Relaxed structures: Ag2CdSiTe4

In Ag2CdSiTe4, every Cd atom was replaced by Ca, Cu or Pb. Each began in the structure of Ag2CdSiTe4, and the atoms and the lattice relaxed within its symmetry.

Ag2CaSiTe4 (I-42m), unstable to distortion according to a learned potential, relaxed in HSE06:
{"group": "I-42m", "cell": {"a": 6.747, "c": 11.7}, "sites": [["Ag", "4d", 0, 0.5, 0.25], ["Ca", "2a", 0, 0, 0], ["Si", "2b", 0, 0, 0.5], ["Te", "8i", 0.2126, 0.2126, 0.627]]}

Ag2CuSiTe4 (I-42m), relaxed in HSE06:
{"group": "I-42m", "cell": {"a": 5.94, "c": 13.099}, "sites": [["Ag", "4d", 0, 0.5, 0.25], ["Cu", "2a", 0, 0, 0], ["Si", "2b", 0, 0, 0.5], ["Te", "8i", 0.2459, 0.2459, 0.6123]]}

Ag2PbSiTe4 (I-42m), unstable to distortion according to a learned potential, relaxed in PBEsol:
{"group": "I-42m", "cell": {"a": 6.711, "c": 11.537}, "sites": [["Ag", "4d", 0, 0.5, 0.25], ["Pb", "2a", 0, 0, 0], ["Si", "2b", 0, 0, 0.5], ["Te", "8i", 0.2109, 0.2109, 0.6339]]}

Ag2PbSiTe4 (I-42m), unstable to distortion according to a learned potential, relaxed in HSE06:
{"group": "I-42m", "cell": {"a": 6.766, "c": 11.853}, "sites": [["Ag", "4d", 0, 0.5, 0.25], ["Pb", "2a", 0, 0, 0], ["Si", "2b", 0, 0, 0.5], ["Te", "8i", 0.209, 0.209, 0.6297]]}

Ag2PbSiTe4 (I-42m), held on the lattice of Ag2CdSiTe4, relaxed in r2SCAN:
{"group": "I-42m", "cell": {"a": 6.307, "c": 12.697}, "sites": [["Ag", "4d", 0, 0.5, 0.25], ["Pb", "2a", 0, 0, 0], ["Si", "2b", 0, 0, 0.5], ["Te", "8i", 0.2109, 0.2109, 0.6292]]}

Ag2PbSiTe4 (I-42m), held on the lattice of Ag2CdSiTe4, relaxed in PBEsol:
{"group": "I-42m", "cell": {"a": 6.26, "c": 12.461}, "sites": [["Ag", "4d", 0, 0.5, 0.25], ["Pb", "2a", 0, 0, 0], ["Si", "2b", 0, 0, 0.5], ["Te", "8i", 0.212, 0.212, 0.6315]]}

Ag2PbSiTe4 (I-42m), held on the lattice of Ag2CdSiTe4, relaxed in HSE06:
{"group": "I-42m", "cell": {"a": 6.305, "c": 12.76}, "sites": [["Ag", "4d", 0, 0.5, 0.25], ["Pb", "2a", 0, 0, 0], ["Si", "2b", 0, 0, 0.5], ["Te", "8i", 0.2106, 0.2106, 0.628]]}
